Relaxed structures from a DFT study of a vacancy on an outer site of N in free-standing monolayer WSi2N4

They can include metastable forms and reference structures, such as a clean host or a free molecule. Learned potentials proposed many of the starting structures, and made any amorphous part.

A slab (N143Si72W36, net moment 1 μB), relaxed in HSE06:
251
Lattice="17.3367 0 0 -8.6683 15.014 0 0 0 23" pbc="T T F"
N 1.446 0.835 8.02
N 4.338 0.835 8.021
N 7.227 0.834 8.024
N 10.116 0.834 8.026
N 13.004 0.834 8.028
N 15.891 0.834 8.024
N 0.001 3.338 8.025
N 2.892 3.339 8.021
N 5.783 3.339 8.022
N 8.673 3.338 8.025
N 11.562 3.338 8.03
N 14.449 3.337 8.031
N -1.445 5.838 8.035
N 1.445 5.84 8.027
N 4.336 5.842 8.025
N 7.227 5.842 8.026
N 10.117 5.842 8.03
N 13.004 5.84 8.034
N -2.891 8.341 8.037
N -0.002 8.34 8.032
N 2.889 8.342 8.028
N 5.78 8.344 8.027
N 8.671 8.345 8.03
N 11.559 8.343 8.035
N -4.335 10.844 8.035
N -1.447 10.842 8.032
N 1.443 10.842 8.029
N 4.332 10.843 8.027
N 7.224 10.845 8.029
N 10.114 10.846 8.032
N -5.777 13.346 8.025
N -2.888 13.345 8.027
N 0 13.345 8.028
N 2.888 13.344 8.027
N 5.776 13.344 8.023
N 8.668 13.346 8.024
Si 0 1.669 8.513
Si 2.892 1.67 8.511
Si 5.782 1.67 8.515
Si 8.672 1.669 8.518
Si 11.56 1.668 8.521
Si 14.448 1.668 8.522
Si -1.443 4.17 8.525
Si 1.446 4.171 8.517
Si 4.337 4.173 8.515
Si 7.228 4.173 8.517
Si 10.117 4.173 8.521
Si 13.005 4.171 8.526
Si -2.889 6.673 8.53
Si 0 6.672 8.526
Si 2.89 6.674 8.52
Si 5.781 6.675 8.518
Si 8.672 6.676 8.522
Si 11.561 6.675 8.527
Si -4.334 9.177 8.53
Si -1.446 9.175 8.527
Si 1.443 9.174 8.523
Si 4.334 9.175 8.521
Si 7.225 9.177 8.522
Si 10.115 9.178 8.527
Si -5.779 11.68 8.526
Si -2.89 11.678 8.526
Si -0.001 11.677 8.523
Si 2.888 11.677 8.521
Si 5.777 11.677 8.52
Si 8.668 11.679 8.523
Si -7.223 14.181 8.514
Si -4.333 14.181 8.517
Si -1.444 14.18 8.52
Si 1.445 14.179 8.52
Si 4.333 14.179 8.52
Si 7.221 14.179 8.515
N 0 1.668 10.246
N 2.896 1.672 10.244
N 5.784 1.672 10.248
N 4.34 4.173 10.248
N 7.231 4.175 10.25
N -7.224 14.181 10.246
N 7.214 14.175 10.248
N 8.672 1.67 10.251
N 11.56 1.669 10.254
N 14.448 1.668 10.256
N -1.442 4.165 10.26
N 1.447 4.169 10.251
N 10.12 4.175 10.255
N 13.009 4.172 10.26
N -2.887 6.671 10.264
N 0 6.669 10.259
N 2.89 6.671 10.254
N 5.782 6.676 10.252
N 8.675 6.678 10.255
N 11.564 6.677 10.261
N -4.335 9.179 10.264
N -1.446 9.174 10.261
N 1.442 9.173 10.257
N 4.332 9.174 10.254
N 7.225 9.177 10.255
N 10.117 9.181 10.261
N -5.782 11.684 10.261
N -2.893 11.68 10.259
N -0.003 11.677 10.257
N 2.885 11.675 10.255
N 5.775 11.675 10.254
N 8.668 11.68 10.257
N -4.333 14.182 10.251
N -1.445 14.181 10.254
N 1.442 14.179 10.254
N 4.33 14.178 10.253
W 2.89 0.006 11.486
W 5.779 0.004 11.494
W 8.668 0.002 11.495
W 11.555 0 11.496
W -1.441 2.495 11.5
W 1.45 2.5 11.486
W 4.342 2.507 11.488
W 7.23 2.507 11.491
W 10.116 2.505 11.494
W 13.004 2.502 11.499
W -2.883 5.001 11.507
W 0.004 4.998 11.5
W 2.893 5.002 11.494
W 5.785 5.008 11.491
W 8.675 5.009 11.495
W 11.564 5.007 11.501
W -4.33 7.51 11.507
W -1.443 7.505 11.503
W 1.445 7.503 11.499
W 4.335 7.505 11.496
W 7.227 7.509 11.495
W 10.118 7.512 11.501
W -5.779 10.018 11.507
W -2.89 10.012 11.503
W -0.002 10.008 11.5
W 2.887 10.007 11.497
W 5.777 10.007 11.496
W 8.669 10.012 11.499
W -7.227 12.52 11.501
W -4.338 12.519 11.501
W -1.447 12.514 11.499
W 1.441 12.511 11.497
W 4.33 12.509 11.496
W 7.219 12.51 11.496
W 5.774 15.011 11.496
W 8.663 15.011 11.478
N 0.02 1.643 12.729
N 2.894 1.67 12.726
N 5.787 1.676 12.732
N 8.672 1.672 12.735
N 11.556 1.669 12.737
N 14.445 1.664 12.741
N -1.432 4.154 12.749
N 1.451 4.158 12.736
N 4.344 4.173 12.733
N 7.231 4.175 12.733
N 10.118 4.173 12.738
N 13.007 4.168 12.744
N -2.883 6.67 12.749
N 0.003 6.666 12.742
N 2.891 6.667 12.738
N 5.783 6.674 12.735
N 8.673 6.676 12.739
N 11.562 6.676 12.746
N -4.334 9.183 12.749
N -1.445 9.175 12.744
N 1.443 9.171 12.74
N 4.332 9.171 12.738
N 7.223 9.174 12.738
N 10.114 9.181 12.745
N -5.786 11.697 12.749
N -2.893 11.683 12.742
N -0.004 11.678 12.74
N 2.884 11.675 12.739
N 5.773 11.673 12.737
N 8.664 11.68 12.741
N -7.235 14.213 12.73
N -4.34 14.192 12.736
N -1.448 14.184 12.738
N 1.44 14.18 12.738
N 4.328 14.177 12.738
N 7.218 14.177 12.736
Si 0.019 1.509 14.454
Si 2.943 1.689 14.458
Si 5.809 1.682 14.465
Si 8.677 1.671 14.468
Si 11.552 1.667 14.471
Si 14.428 1.659 14.476
Si -1.417 4.116 14.485
Si 1.453 4.129 14.472
Si 4.358 4.184 14.466
Si 7.239 4.179 14.467
Si 10.122 4.175 14.472
Si 13.01 4.167 14.479
Si -2.88 6.66 14.483
Si 0.002 6.652 14.476
Si 2.885 6.658 14.473
Si 5.785 6.677 14.469
Si 8.676 6.679 14.472
Si 11.564 6.677 14.48
Si -4.341 9.191 14.484
Si -1.45 9.171 14.478
Si 1.437 9.165 14.474
Si 4.325 9.166 14.472
Si 7.22 9.172 14.472
Si 10.114 9.185 14.479
Si -5.812 11.731 14.486
Si -2.905 11.688 14.476
Si -0.012 11.674 14.474
Si 2.877 11.67 14.473
Si 5.763 11.666 14.471
Si 8.653 11.671 14.477
Si -4.361 14.206 14.472
Si -1.457 14.183 14.473
Si 1.433 14.177 14.472
Si 4.316 14.172 14.471
Si 7.193 14.163 14.475
Si -7.345 14.29 14.456
N 7.238 0.838 14.963
N 10.111 0.831 14.965
N 12.984 0.826 14.965
N 15.843 0.809 14.98
N 4.38 0.852 14.97
N 0.038 3.229 14.961
N 5.799 3.347 14.961
N 8.678 3.34 14.963
N 11.562 3.335 14.966
N 14.45 3.323 14.973
N 2.925 3.355 14.969
N -1.433 5.802 14.97
N 1.443 5.808 14.963
N 4.343 5.845 14.964
N 7.231 5.845 14.963
N 10.119 5.842 14.968
N 13.007 5.835 14.974
N -2.894 8.338 14.972
N -0.006 8.327 14.967
N 2.881 8.328 14.965
N 5.776 8.34 14.965
N 8.669 8.346 14.967
N 11.557 8.347 14.974
N -1.459 10.844 14.967
N 1.432 10.835 14.966
N 4.319 10.832 14.965
N 7.209 10.834 14.965
N -4.36 10.872 14.97
N 10.104 10.855 14.973
N -0.013 13.344 14.965
N 2.873 13.338 14.965
N 5.751 13.33 14.964
N 8.627 13.324 14.979
N -5.85 13.434 14.962
N -2.913 13.358 14.963

A slab (N143Si72W36, charge -1), relaxed in r2SCAN+rVV10:
251
Lattice="17.354 0 0 -8.677 15.029 0 0 0 23" pbc="T T F"
N 1.446 0.839 8.002
N 4.341 0.837 8.002
N 7.233 0.835 8
N 10.123 0.834 7.999
N 13.013 0.835 8.001
N 15.905 0.837 8.002
N -0.001 3.345 8
N 2.894 3.345 8
N 5.787 3.344 8.003
N 8.678 3.344 8.001
N 11.568 3.344 8.001
N 14.46 3.344 8.003
N -1.449 5.85 8.009
N 1.446 5.848 8.008
N 4.341 5.85 8.009
N 7.233 5.853 8.008
N 10.123 5.854 8.008
N 13.013 5.853 8.009
N -2.896 8.356 8.016
N -0.002 8.351 8.013
N 2.894 8.352 8.013
N 5.788 8.356 8.016
N 8.679 8.36 8.018
N 11.567 8.36 8.018
N -4.342 10.862 8.023
N -1.448 10.856 8.014
N 1.446 10.854 8.011
N 4.34 10.856 8.014
N 7.234 10.862 8.023
N 10.123 10.864 8.025
N -5.785 13.364 8.015
N -2.891 13.36 8.008
N 0 13.358 8.006
N 2.892 13.358 8.007
N 5.783 13.36 8.009
N 8.677 13.364 8.015
Si -0.002 1.673 8.5
Si 2.894 1.673 8.5
Si 5.787 1.672 8.502
Si 8.678 1.672 8.499
Si 11.568 1.672 8.499
Si 14.459 1.672 8.502
Si -1.447 4.178 8.505
Si 1.446 4.176 8.505
Si 4.34 4.178 8.505
Si 7.232 4.18 8.503
Si 10.123 4.181 8.502
Si 13.014 4.18 8.504
Si -2.894 6.685 8.512
Si -0.001 6.681 8.511
Si 2.893 6.681 8.511
Si 5.786 6.685 8.512
Si 8.678 6.689 8.512
Si 11.568 6.689 8.512
Si -4.341 9.193 8.521
Si -1.448 9.187 8.515
Si 1.446 9.184 8.513
Si 4.34 9.187 8.515
Si 7.233 9.193 8.52
Si 10.123 9.196 8.523
Si -5.786 11.699 8.528
Si -2.893 11.693 8.517
Si 0 11.689 8.511
Si 2.892 11.689 8.511
Si 5.785 11.693 8.518
Si 8.678 11.699 8.528
Si -7.231 14.2 8.514
Si -4.337 14.197 8.511
Si -1.445 14.195 8.507
Si 1.446 14.194 8.504
Si 4.337 14.195 8.507
Si 7.229 14.197 8.511
N -0.006 1.676 10.227
N 2.898 1.676 10.227
N 5.793 1.672 10.231
N 8.681 1.673 10.228
N 11.566 1.673 10.229
N 14.453 1.672 10.231
N -1.449 4.177 10.235
N 1.446 4.172 10.235
N 4.341 4.177 10.235
N 7.234 4.185 10.233
N 10.123 4.187 10.232
N 13.013 4.184 10.233
N -2.893 6.684 10.243
N 0 6.676 10.242
N 2.892 6.676 10.242
N 5.785 6.685 10.243
N 8.678 6.693 10.243
N 11.569 6.693 10.243
N -1.446 9.183 10.246
N 1.446 9.18 10.244
N 4.338 9.183 10.246
N -2.893 11.691 10.248
N 0.001 11.686 10.242
N 2.891 11.686 10.242
N 5.785 11.691 10.248
N -7.231 14.203 10.242
N -4.33 14.193 10.24
N -1.442 14.192 10.237
N 1.446 14.192 10.235
N 4.334 14.192 10.237
N 7.222 14.193 10.24
N -4.341 9.194 10.251
N 7.233 9.194 10.251
N 10.123 9.201 10.254
N -5.79 11.705 10.26
N 8.682 11.705 10.26
W -0.006 0.011 11.48
W 2.898 0.011 11.48
W 5.791 0.003 11.489
W 8.679 0.002 11.485
W 11.566 0.002 11.485
W 14.455 0.003 11.489
W 1.446 2.501 11.483
W 4.346 2.506 11.481
W 7.238 2.512 11.478
W 10.123 2.513 11.478
W 13.008 2.511 11.479
W 15.901 2.506 11.481
W -2.893 5.011 11.49
W 0.001 5.001 11.491
W 2.892 5.002 11.491
W 5.785 5.012 11.489
W 8.678 5.02 11.486
W 11.568 5.02 11.486
W -4.338 7.522 11.497
W -1.445 7.511 11.495
W 1.446 7.507 11.494
W 4.337 7.511 11.495
W 7.23 7.522 11.497
W 10.123 7.528 11.498
W -5.786 10.036 11.509
W -2.891 10.022 11.499
W 0.001 10.016 11.495
W 2.891 10.016 11.495
W 5.783 10.022 11.499
W 8.678 10.036 11.509
W -4.338 12.533 11.504
W -1.444 12.524 11.494
W 1.446 12.523 11.491
W 4.336 12.524 11.494
W 7.23 12.533 11.504
W -7.231 12.554 11.522
N -0.018 1.668 12.72
N 2.91 1.668 12.72
N 5.807 1.678 12.729
N 8.685 1.678 12.728
N 11.56 1.678 12.728
N 14.439 1.678 12.73
N -1.448 4.165 12.741
N 1.446 4.155 12.739
N 4.34 4.165 12.74
N 7.237 4.18 12.734
N 10.123 4.183 12.732
N 13.009 4.18 12.734
N -2.891 6.677 12.745
N 0.002 6.667 12.744
N 2.89 6.667 12.744
N 5.783 6.677 12.745
N 8.677 6.687 12.744
N 11.569 6.687 12.744
N -1.443 9.179 12.746
N 1.446 9.176 12.745
N 4.335 9.179 12.746
N -2.887 11.69 12.747
N 0.002 11.686 12.744
N 2.89 11.686 12.744
N 5.779 11.69 12.747
N -4.332 14.205 12.747
N -1.44 14.196 12.74
N 1.446 14.195 12.738
N 4.331 14.196 12.74
N 7.224 14.206 12.747
N -4.337 9.19 12.751
N 7.229 9.19 12.751
N 10.123 9.197 12.755
N -5.785 11.711 12.764
N 8.677 11.71 12.764
N -7.231 14.268 12.753
Si -0.074 1.483 14.472
Si 2.964 1.486 14.473
Si 5.851 1.67 14.464
Si 8.696 1.672 14.461
Si 11.549 1.672 14.461
Si 14.393 1.67 14.464
Si -1.434 4.118 14.478
Si 1.446 4.072 14.478
Si 4.327 4.12 14.478
Si 7.238 4.181 14.467
Si 10.123 4.185 14.465
Si 13.008 4.181 14.468
Si 0.007 6.635 14.479
Si 2.885 6.635 14.479
Si -2.885 6.665 14.48
Si 5.777 6.665 14.479
Si 8.677 6.693 14.477
Si 11.569 6.693 14.478
Si -4.34 9.198 14.486
Si -1.442 9.166 14.48
Si 1.446 9.158 14.478
Si 4.334 9.166 14.48
Si 7.232 9.198 14.486
Si 10.123 9.212 14.49
Si -2.893 11.685 14.483
Si 0.001 11.675 14.478
Si 2.89 11.674 14.478
Si 5.784 11.685 14.483
Si -5.803 11.755 14.51
Si 8.694 11.753 14.51
Si -4.343 14.195 14.5
Si -1.44 14.186 14.475
Si 1.446 14.185 14.472
Si 4.331 14.186 14.475
Si 7.234 14.194 14.5
Si -7.234 14.552 14.512
N 4.487 0.82 14.994
N 7.282 0.829 14.963
N 10.122 0.829 14.964
N 12.963 0.828 14.963
N 15.757 0.82 14.996
N -0.004 3.234 14.961
N 2.897 3.237 14.961
N 5.808 3.337 14.964
N 8.685 3.344 14.96
N 11.561 3.343 14.96
N 14.438 3.337 14.964
N -1.443 5.806 14.97
N 1.446 5.776 14.966
N 4.336 5.807 14.97
N 7.235 5.848 14.971
N 13.011 5.848 14.972
N 10.123 5.853 14.97
N -2.893 8.34 14.976
N 0.002 8.316 14.973
N 2.889 8.316 14.973
N 5.784 8.34 14.975
N 8.679 8.36 14.979
N 11.567 8.36 14.979
N -1.443 10.837 14.974
N 1.446 10.832 14.973
N 4.334 10.837 14.974
N -4.345 10.868 14.979
N 7.236 10.867 14.979
N 10.123 10.875 14.99
N -2.877 13.347 14.971
N 0.006 13.345 14.97
N 2.885 13.345 14.97
N 5.768 13.347 14.972
N -5.807 13.414 15
N 8.697 13.412 15.001

A slab (N143Si72W36, charge -2, net moment 1 μB), relaxed in r2SCAN+rVV10:
251
Lattice="17.354 0 0 -8.677 15.029 0 0 0 23" pbc="T T F"
N 1.447 0.835 7.994
N 4.341 0.834 7.992
N 7.233 0.834 7.997
N 10.127 0.834 7.999
N 13.021 0.835 8.007
N 15.91 0.834 8.004
N 0.002 3.339 8.004
N 2.893 3.341 7.994
N 5.785 3.339 7.993
N 8.68 3.338 7.991
N 11.575 3.338 7.997
N 14.468 3.336 8.008
N -1.443 5.84 8.007
N 1.446 5.845 7.999
N 4.338 5.845 7.992
N 7.232 5.844 7.988
N 10.127 5.843 7.989
N 13.02 5.841 7.997
N -2.89 8.347 7.999
N 0 8.348 8.002
N 2.891 8.35 7.997
N 8.678 8.349 7.988
N 11.573 8.348 7.992
N 5.783 8.35 7.99
N -4.337 10.853 7.997
N -1.446 10.853 8.001
N 1.446 10.855 8
N 4.338 10.855 7.997
N 7.23 10.855 7.993
N 10.124 10.855 7.994
N -5.782 13.358 7.992
N -2.89 13.358 7.997
N 0.001 13.359 8.001
N 2.894 13.36 8.002
N 5.785 13.359 7.999
N 8.676 13.358 7.994
Si 0.003 1.668 8.515
Si 2.893 1.67 8.503
Si 5.784 1.669 8.506
Si 8.679 1.669 8.503
Si 11.575 1.668 8.509
Si 14.469 1.668 8.522
Si -1.441 4.17 8.522
Si 1.448 4.174 8.512
Si 4.338 4.174 8.504
Si 7.232 4.173 8.497
Si 10.127 4.173 8.499
Si 13.022 4.171 8.509
Si -2.888 6.676 8.509
Si 0.002 6.677 8.513
Si 2.892 6.679 8.506
Si 5.784 6.679 8.496
Si 8.679 6.679 8.493
Si 11.573 6.678 8.499
Si -4.336 9.184 8.504
Si -1.445 9.183 8.508
Si 1.446 9.184 8.507
Si 4.338 9.185 8.502
Si 7.231 9.185 8.496
Si 10.125 9.185 8.498
Si -5.784 11.691 8.506
Si -2.893 11.69 8.508
Si 0 11.69 8.508
Si 2.893 11.69 8.508
Si 5.785 11.69 8.506
Si 8.677 11.69 8.505
Si -7.23 14.194 8.503
Si -4.339 14.194 8.507
Si -1.447 14.194 8.508
Si 1.448 14.194 8.508
Si 4.342 14.194 8.513
Si 7.233 14.193 8.512
N 0.003 1.669 10.238
N 2.898 1.672 10.225
N 5.785 1.67 10.231
N 8.679 1.668 10.23
N 11.575 1.668 10.236
N 14.473 1.669 10.249
N -1.439 4.165 10.248
N 1.447 4.18 10.237
N 4.34 4.178 10.229
N 7.235 4.174 10.223
N 10.129 4.172 10.226
N 13.023 4.171 10.236
N -2.888 6.676 10.236
N 0.001 6.678 10.24
N 2.891 6.681 10.233
N 5.785 6.681 10.223
N 8.681 6.678 10.22
N 11.575 6.677 10.226
N -4.336 9.184 10.23
N -1.446 9.185 10.236
N 1.445 9.185 10.235
N 4.336 9.186 10.23
N 7.23 9.184 10.223
N 10.126 9.182 10.224
N -5.784 11.689 10.232
N -2.894 11.691 10.235
N -0.002 11.69 10.236
N 2.891 11.69 10.235
N 5.783 11.69 10.233
N 8.675 11.687 10.23
N -7.23 14.189 10.224
N -4.337 14.193 10.232
N -1.449 14.195 10.235
N 1.446 14.194 10.236
N 4.341 14.194 10.24
N 7.226 14.191 10.237
W 2.889 0.003 11.478
W 5.778 0.002 11.49
W 8.674 0.001 11.486
W 11.571 -0.001 11.489
W 14.469 -0.001 11.499
W -1.428 2.494 11.515
W 1.454 2.502 11.482
W 4.337 2.506 11.485
W 7.231 2.505 11.48
W 10.126 2.503 11.481
W 13.024 2.502 11.492
W -2.886 5.004 11.492
W 0.005 5.005 11.498
W 2.894 5.009 11.489
W 5.789 5.011 11.474
W 8.681 5.008 11.473
W 11.575 5.007 11.48
W -4.336 7.513 11.482
W -1.445 7.514 11.489
W 1.447 7.514 11.489
W 4.339 7.515 11.481
W 7.233 7.513 11.471
W 10.127 7.512 11.473
W -5.785 10.019 11.481
W -2.894 10.022 11.486
W -0.002 10.021 11.487
W 2.892 10.02 11.486
W 5.785 10.019 11.481
W 8.678 10.015 11.475
W -7.232 12.525 11.485
W -4.344 12.529 11.49
W -1.451 12.527 11.488
W 1.444 12.525 11.487
W 4.339 12.524 11.489
W 7.232 12.524 11.49
W -8.67 15.024 11.481
N 2.896 1.676 12.719
N 5.785 1.676 12.737
N 8.678 1.672 12.732
N 11.568 1.671 12.736
N 1.453 4.169 12.746
N 4.352 4.185 12.73
N 7.238 4.179 12.724
N 10.126 4.175 12.727
N 13.015 4.175 12.736
N -2.893 6.681 12.736
N 0 6.682 12.741
N 2.896 6.683 12.735
N 5.793 6.683 12.723
N 8.681 6.677 12.721
N 11.57 6.678 12.728
N -4.34 9.183 12.732
N -1.448 9.187 12.738
N 1.445 9.187 12.737
N 4.339 9.184 12.733
N 7.232 9.176 12.723
N 10.123 9.176 12.724
N -5.79 11.686 12.737
N -2.897 11.692 12.737
N -0.003 11.691 12.738
N 2.89 11.689 12.737
N 5.784 11.685 12.736
N 8.676 11.673 12.731
N -7.234 14.189 12.718
N -4.354 14.203 12.74
N -1.451 14.197 12.737
N 1.443 14.195 12.738
N 4.336 14.193 12.741
N 7.241 14.192 12.746
N 0.043 1.645 12.752
N 14.464 1.668 12.752
N -1.443 4.174 12.752
Si 0.245 1.52 14.549
Si 2.728 1.685 14.506
Si 5.752 1.679 14.48
Si 8.668 1.67 14.465
Si 11.572 1.667 14.47
Si 14.492 1.664 14.499
Si -1.424 4.149 14.499
Si 1.444 4.123 14.507
Si 4.351 4.195 14.471
Si 7.235 4.177 14.457
Si 10.127 4.172 14.46
Si 13.025 4.17 14.471
Si -2.888 6.678 14.47
Si 0.001 6.669 14.478
Si 2.887 6.672 14.472
Si 5.789 6.687 14.456
Si 8.68 6.678 14.454
Si 11.573 6.678 14.46
Si -4.344 9.193 14.466
Si -1.453 9.191 14.472
Si 1.44 9.186 14.471
Si 4.335 9.187 14.467
Si 7.226 9.177 14.456
Si 10.123 9.18 14.458
Si -5.811 11.715 14.48
Si -2.918 11.713 14.474
Si -0.014 11.697 14.471
Si 2.888 11.694 14.471
Si 5.788 11.698 14.473
Si 8.666 11.667 14.472
Si -4.425 14.244 14.493
Si -1.479 14.205 14.474
Si 1.437 14.197 14.472
Si 4.349 14.198 14.478
Si 7.276 14.223 14.507
Si -7.333 14.33 14.502
N 7.224 0.846 14.964
N 10.116 0.839 14.967
N 13.005 0.838 14.971
N 15.896 0.845 15.012
N 4.324 0.876 14.988
N -0.012 3.341 15.009
N 8.682 3.343 14.96
N 11.568 3.341 14.965
N 14.454 3.345 14.977
N 2.946 3.413 14.995
N 5.802 3.358 14.961
N 1.445 5.844 14.966
N 7.237 5.849 14.954
N 10.125 5.844 14.958
N 13.014 5.845 14.965
N -1.453 5.851 14.971
N 4.355 5.874 14.96
N 5.783 8.35 14.96
N 8.676 8.342 14.954
N 11.569 8.344 14.96
N -2.899 8.353 14.967
N -0.006 8.354 14.969
N 2.888 8.353 14.967
N 7.213 10.825 14.96
N 10.116 10.83 14.962
N -4.352 10.856 14.964
N -1.462 10.865 14.968
N 1.437 10.86 14.969
N 4.333 10.856 14.967
N 8.64 13.273 14.998
N -5.831 13.355 14.987
N -2.93 13.381 14.962
N -0.017 13.367 14.968
N 2.885 13.362 14.969
N 5.785 13.36 14.966

A slab (N143Si72W36, charge +1), relaxed in HSE06:
251
Lattice="17.3367 0 0 -8.6683 15.014 0 0 0 23" pbc="T T F"
N 1.444 0.834 8.024
N 4.336 0.834 8.029
N 7.224 0.834 8.039
N 10.112 0.835 8.041
N 13 0.834 8.039
N 15.889 0.834 8.029
N -0.002 3.339 8.029
N 2.89 3.339 8.029
N 5.78 3.337 8.038
N 8.668 3.337 8.043
N 11.557 3.337 8.043
N 14.445 3.337 8.038
N -1.446 5.84 8.039
N 1.444 5.842 8.033
N 4.335 5.84 8.039
N 7.224 5.838 8.043
N 10.112 5.838 8.044
N 13.001 5.839 8.043
N -2.891 8.341 8.041
N -0.001 8.342 8.038
N 2.889 8.342 8.038
N 5.779 8.34 8.041
N 8.668 8.34 8.043
N 11.557 8.34 8.043
N -4.334 10.842 8.039
N -1.445 10.842 8.038
N 1.444 10.843 8.038
N 4.333 10.842 8.038
N 7.223 10.842 8.039
N 10.113 10.841 8.038
N -5.778 13.343 8.029
N -2.887 13.344 8.033
N 0 13.345 8.038
N 2.888 13.345 8.038
N 5.776 13.344 8.033
N 8.666 13.343 8.029
Si -0.002 1.669 8.506
Si 2.891 1.669 8.506
Si 5.78 1.669 8.52
Si 8.668 1.669 8.528
Si 11.556 1.669 8.527
Si 14.445 1.669 8.52
Si -1.447 4.172 8.52
Si 1.444 4.173 8.511
Si 4.335 4.172 8.52
Si 7.224 4.171 8.528
Si 10.112 4.171 8.53
Si 13.001 4.171 8.528
Si -2.891 6.673 8.527
Si -0.001 6.674 8.523
Si 2.889 6.674 8.523
Si 5.779 6.673 8.528
Si 8.668 6.672 8.53
Si 11.557 6.672 8.53
Si -4.335 9.174 8.527
Si -1.445 9.175 8.526
Si 1.444 9.176 8.525
Si 4.334 9.175 8.526
Si 7.223 9.174 8.527
Si 10.113 9.174 8.528
Si -5.779 11.675 8.52
Si -2.889 11.676 8.523
Si 0 11.677 8.525
Si 2.888 11.677 8.524
Si 5.777 11.676 8.522
Si 8.667 11.675 8.52
Si -7.224 14.178 8.506
Si -4.332 14.178 8.511
Si -1.443 14.179 8.523
Si 1.444 14.18 8.526
Si 4.332 14.179 8.522
Si 7.22 14.178 8.511
N -0.004 1.67 10.245
N 2.892 1.67 10.245
N -7.224 14.176 10.245
N 7.22 14.178 10.25
N 5.778 1.67 10.26
N 8.667 1.669 10.265
N 11.557 1.669 10.265
N 14.447 1.67 10.259
N -1.447 4.169 10.26
N 1.444 4.174 10.25
N 4.335 4.169 10.26
N 7.222 4.17 10.266
N 10.112 4.171 10.267
N 13.003 4.17 10.266
N -2.891 6.672 10.265
N -0.001 6.673 10.26
N 2.889 6.673 10.26
N 5.779 6.671 10.265
N 8.668 6.672 10.267
N 11.557 6.672 10.267
N -4.336 9.175 10.265
N -1.446 9.175 10.263
N 1.444 9.175 10.262
N 4.334 9.174 10.263
N 7.224 9.174 10.265
N 10.112 9.176 10.266
N -5.781 11.676 10.26
N -2.89 11.677 10.26
N -0.001 11.677 10.262
N 2.889 11.677 10.261
N 5.778 11.677 10.26
N 8.67 11.676 10.259
N -4.332 14.178 10.25
N -1.445 14.18 10.26
N 1.444 14.18 10.263
N 4.333 14.18 10.26
W 5.779 0 11.499
W 8.668 0 11.504
W 11.557 0 11.504
W 14.446 0 11.498
W -1.446 2.502 11.498
W 1.444 2.505 11.477
W 4.334 2.502 11.498
W 7.222 2.501 11.507
W 10.112 2.502 11.508
W 13.002 2.501 11.507
W -2.889 5.004 11.507
W -0.001 5.005 11.498
W 2.889 5.004 11.499
W 5.777 5.004 11.507
W 8.667 5.004 11.509
W 11.557 5.004 11.509
W -4.335 7.507 11.508
W -1.445 7.507 11.504
W 1.444 7.507 11.502
W 4.334 7.507 11.504
W 7.223 7.506 11.508
W 10.112 7.507 11.509
W -5.779 10.01 11.507
W -2.89 10.009 11.504
W -0.001 10.009 11.503
W 2.889 10.009 11.503
W 5.778 10.009 11.504
W 8.667 10.009 11.507
W -7.224 12.511 11.498
W -4.335 12.511 11.498
W -1.445 12.511 11.502
W 1.444 12.511 11.503
W 4.334 12.511 11.502
W 7.223 12.511 11.498
W -5.777 15.012 11.477
W 8.665 15.012 11.477
N 0.028 1.652 12.727
N 2.861 1.652 12.728
N 5.77 1.666 12.747
N 8.666 1.667 12.749
N 11.559 1.667 12.749
N 14.454 1.666 12.747
N -1.44 4.165 12.747
N 1.444 4.163 12.735
N 4.328 4.165 12.747
N -2.888 6.672 12.749
N 0 6.67 12.744
N 2.888 6.67 12.744
N 5.776 6.671 12.749
N -4.334 9.177 12.749
N -1.445 9.175 12.746
N 1.444 9.174 12.745
N 4.333 9.175 12.746
N 7.223 9.177 12.749
N -5.781 11.685 12.747
N -2.892 11.679 12.744
N -0.001 11.678 12.745
N 2.89 11.678 12.745
N 5.78 11.679 12.743
N 8.67 11.685 12.747
N -7.224 14.212 12.727
N -4.341 14.183 12.735
N -1.448 14.18 12.744
N 1.444 14.18 12.746
N 4.336 14.18 12.743
N 7.229 14.183 12.734
N 7.22 4.168 12.751
N 10.112 4.169 12.751
N 13.005 4.169 12.75
N 8.667 6.673 12.751
N 11.558 6.673 12.751
N 10.112 9.178 12.75
Si -0.027 1.683 14.423
Si 2.914 1.682 14.424
Si -7.224 14.149 14.423
Si 5.783 1.672 14.48
Si 8.668 1.668 14.484
Si 11.556 1.668 14.484
Si 14.441 1.673 14.479
Si -1.452 4.173 14.48
Si 1.444 4.175 14.463
Si 4.34 4.172 14.48
Si 7.225 4.171 14.485
Si 10.112 4.17 14.486
Si 12.999 4.172 14.485
Si -2.891 6.673 14.484
Si -0.001 6.674 14.478
Si 2.889 6.674 14.478
Si 5.779 6.673 14.484
Si 8.668 6.672 14.486
Si 11.557 6.672 14.486
Si -4.334 9.174 14.484
Si -1.445 9.175 14.481
Si 1.444 9.175 14.48
Si 4.333 9.175 14.481
Si 7.223 9.174 14.484
Si 10.112 9.171 14.485
Si -5.781 11.67 14.48
Si -2.889 11.677 14.478
Si 0 11.677 14.48
Si 2.889 11.677 14.479
Si 5.777 11.676 14.477
Si 8.669 11.67 14.479
Si -4.331 14.177 14.463
Si -1.444 14.179 14.478
Si 1.444 14.179 14.481
Si 4.332 14.179 14.477
Si 7.219 14.177 14.462
N 4.312 0.831 14.968
N 7.217 0.833 14.972
N 10.112 0.833 14.973
N 13.007 0.833 14.972
N 15.912 0.832 14.967
N 0.012 3.319 14.968
N 2.876 3.319 14.968
N 5.774 3.334 14.976
N 8.666 3.335 14.975
N 11.558 3.335 14.975
N 14.449 3.335 14.975
N -1.442 5.834 14.972
N 1.444 5.832 14.965
N 4.33 5.833 14.972
N 7.221 5.838 14.975
N 10.112 5.838 14.976
N 13.003 5.838 14.975
N -2.889 8.341 14.973
N 0 8.339 14.969
N 2.888 8.339 14.969
N 5.777 8.341 14.973
N 8.667 8.342 14.975
N 11.558 8.342 14.975
N -4.337 10.848 14.972
N -1.447 10.844 14.969
N 1.444 10.843 14.969
N 4.335 10.844 14.969
N 7.225 10.848 14.972
N 10.113 10.846 14.975
N -2.896 13.349 14.965
N -0.002 13.346 14.969
N 2.891 13.346 14.969
N 5.784 13.349 14.964
N -5.788 13.364 14.968
N 8.676 13.364 14.967
